Relaxed surfaces of HK2 (P-3m1)

Miller indices refer to the conventional cell with roughly a = 4.0 Å, c = 7.4 Å. A slab's termination, or an adsorbate's site, needn't be the most stable one. Unless it was free, the lattice is the bulk crystal's, which may come from another functional.

A (0001) slab (2 H and 4 K atoms), relaxed in r2SCAN:
6
Lattice="4.1621 0 0 -2.0811 3.6045 0 0 0 26.3314" pbc="T T F"
K 2.081 1.202 7.748
H 0 0 9.384
K 0 2.403 11.093
K 2.081 1.202 15.238
H 0 0 16.948
K 0 2.403 18.584

A (01-11) slab (5 H and 10 K atoms), relaxed in r2SCAN:
15
Lattice="4.1621 0 0 -2.0811 8.2905 0 0 0 29.2709" pbc="T T F"
K 0 6.335 7.813
H 0 0.021 8.386
K 2.081 1.909 8.379
K 2.081 7.885 11.092
H 2.081 1.596 11.451
K 0 3.551 11.688
K 2.081 1.163 14.299
H 0 3.134 14.635
K 2.081 5.106 14.972
K 0 2.717 17.583
H 2.081 4.672 17.82
K 0 6.674 18.179
K 2.081 4.36 20.892
H 0 6.248 20.884
K 2.081 8.224 21.458

A (02-23) slab (10 H and 20 K atoms), relaxed in r2SCAN:
30
Lattice="4.1621 0 0 -2.0811 18.4362 0 0 0 28.7047" pbc="T T F"
K 0 16.88 8.101
K 2.081 2.49 8.271
H 0 0.613 8.412
K 2.081 7.874 8.511
K 2.081 11.915 8.587
H 0 10.012 8.784
K 0 0.496 11.174
H 2.081 2.578 11.23
K 0 4.613 11.254
K 0 9.972 11.553
H 2.081 12.05 11.593
K 0 14.077 11.596
K 2.081 2.584 14.114
H 0 4.627 14.167
K 2.081 6.674 14.212
K 2.081 12.058 14.493
H 0 14.105 14.537
K 2.081 16.148 14.591
K 0 4.655 17.109
H 2.081 6.682 17.111
K 0 8.76 17.152
K 0 14.119 17.45
H 2.081 16.154 17.474
K 0 18.236 17.531
H 0 8.719 19.921
K 2.081 6.817 20.118
K 2.081 10.858 20.194
H 0 18.119 20.292
K 2.081 16.242 20.433
K 0 1.852 20.603

A (01-13) slab (8 H and 16 K atoms), relaxed in r2SCAN:
24
Lattice="4.1621 0 0 -2.0811 13.1405 0 0 0 31.2505" pbc="T T F"
K 2.081 1.704 7.813
H 0 0.06 8.603
K 0 11.087 9.087
K 0 4.93 9.71
H 2.081 2.997 10.48
K 0 1.025 11.207
K 2.081 7.883 11.874
H 0 5.919 12.466
K 2.081 4.009 13.176
K 0 10.822 13.933
H 2.081 8.894 14.598
K 0 6.944 15.268
K 0 0.679 15.982
H 0 11.87 16.653
K 2.081 9.941 17.318
K 2.081 3.614 18.074
H 0 1.704 18.785
K 0 12.881 19.376
K 0 6.598 20.043
H 2.081 4.626 20.771
K 0 2.693 21.54
K 2.081 9.677 22.164
H 0 7.563 22.648
K 2.081 5.919 23.438
